Relaxed structures: In2Se3-oct on WTe2

In the stack, the two sheets are strained by up to about 3% to share a cell.

The stack (In6Se9Te8W4), relaxed in r2SCAN+rVV10:
27
Lattice="7.0347 0 0 -3.5173 6.0922 0 0 0 27.9936" pbc="T T F"
Te -0.001 2.03 6.988
Te 3.516 2.03 6.99
Te -1.759 5.077 6.988
Te 1.761 5.078 6.988
W 0.003 0.001 8.8
W -1.756 3.047 8.797
W 1.753 3.05 8.796
W 0.001 6.085 8.796
Te -0.002 2.032 10.617
Te 3.513 2.028 10.592
Te -1.758 5.074 10.617
Te 1.764 5.08 10.615
Se 0.309 0.17 14.248
Se 0.307 4.23 14.25
Se 3.832 2.204 14.278
In 2.651 0.166 15.575
In -0.856 2.202 15.576
In 2.652 4.238 15.571
Se 5.001 0.167 17.238
Se 1.482 2.201 17.237
Se -2.034 4.232 17.241
In 5.001 0.167 19.761
In 1.481 2.202 19.76
In -2.037 4.233 19.762
Se 0.311 0.17 20.979
Se 3.827 2.2 20.977
Se 0.309 4.23 20.978
